Relaxed crystal structures

NaSi2 (P-3m1), relaxed in r2SCAN:
{"group": "P-3m1", "cell": {"a": 3.865, "c": 5.075}, "sites": [["Na", "1a", 0, 0, 0], ["Si", "2d", "1/3", "2/3", 0.4341]]}

InPb2 (P-3m1), relaxed in r2SCAN:
{"group": "P-3m1", "cell": {"a": 3.483, "c": 8.476}, "sites": [["In", "1a", 0, 0, 0], ["Pb", "2d", "1/3", "2/3", 0.3219]]}

Ga2Al (P-3m1), relaxed in r2SCAN:
{"group": "P-3m1", "cell": {"a": 2.912, "c": 6.94}, "sites": [["Al", "1a", 0, 0, 0], ["Ga", "2d", "1/3", "2/3", 0.3297]]}

In2Sn (P-3m1), relaxed in r2SCAN:
{"group": "P-3m1", "cell": {"a": 3.352, "c": 8.247}, "sites": [["Sn", "1a", 0, 0, 0], ["In", "2d", "1/3", "2/3", 0.3325]]}

MgPb2 (P-3m1), relaxed in r2SCAN:
{"group": "P-3m1", "cell": {"a": 3.477, "c": 8.075}, "sites": [["Mg", "1a", 0, 0, 0], ["Pb", "2d", "1/3", "2/3", 0.3155]]}

TlPb2 (P-3m1), relaxed in PBEsol:
{"group": "P-3m1", "cell": {"a": 3.47, "c": 8.507}, "sites": [["Tl", "1a", 0, 0, 0], ["Pb", "2d", "1/3", "2/3", 0.3346]]}

TlPb2 (P-3m1), relaxed in r2SCAN:
{"group": "P-3m1", "cell": {"a": 3.524, "c": 8.64}, "sites": [["Tl", "1a", 0, 0, 0], ["Pb", "2d", "1/3", "2/3", 0.3389]]}

In2Pb (P-3m1), relaxed in PBEsol:
{"group": "P-3m1", "cell": {"a": 3.411, "c": 8.122}, "sites": [["Pb", "1a", 0, 0, 0], ["In", "2d", "1/3", "2/3", 0.34]]}

Tl2Bi (P-3m1), relaxed in PBEsol:
{"group": "P-3m1", "cell": {"a": 3.457, "c": 8.611}, "sites": [["Bi", "1a", 0, 0, 0], ["Tl", "2d", "1/3", "2/3", 0.3296]]}

Tl2Pb (P-3m1), relaxed in r2SCAN:
{"group": "P-3m1", "cell": {"a": 3.509, "c": 8.579}, "sites": [["Pb", "1a", 0, 0, 0], ["Tl", "2d", "1/3", "2/3", 0.3311]]}

NaPb2 (P-3m1), relaxed in PBEsol:
{"group": "P-3m1", "cell": {"a": 5.35, "c": 3.484}, "sites": [["Na", "1a", 0, 0, 0], ["Pb", "2d", "1/3", "2/3", 0.36]]}

HgPb2 (P-3m1), relaxed in r2SCAN:
{"group": "P-3m1", "cell": {"a": 3.53, "c": 8.124}, "sites": [["Hg", "1a", 0, 0, 0], ["Pb", "2d", "1/3", "2/3", 0.3257]]}

LiPb2 (P-3m1), relaxed in r2SCAN:
{"group": "P-3m1", "cell": {"a": 5.106, "c": 3.601}, "sites": [["Li", "1a", 0, 0, 0], ["Pb", "2d", "1/3", "2/3", 0.3182]]}
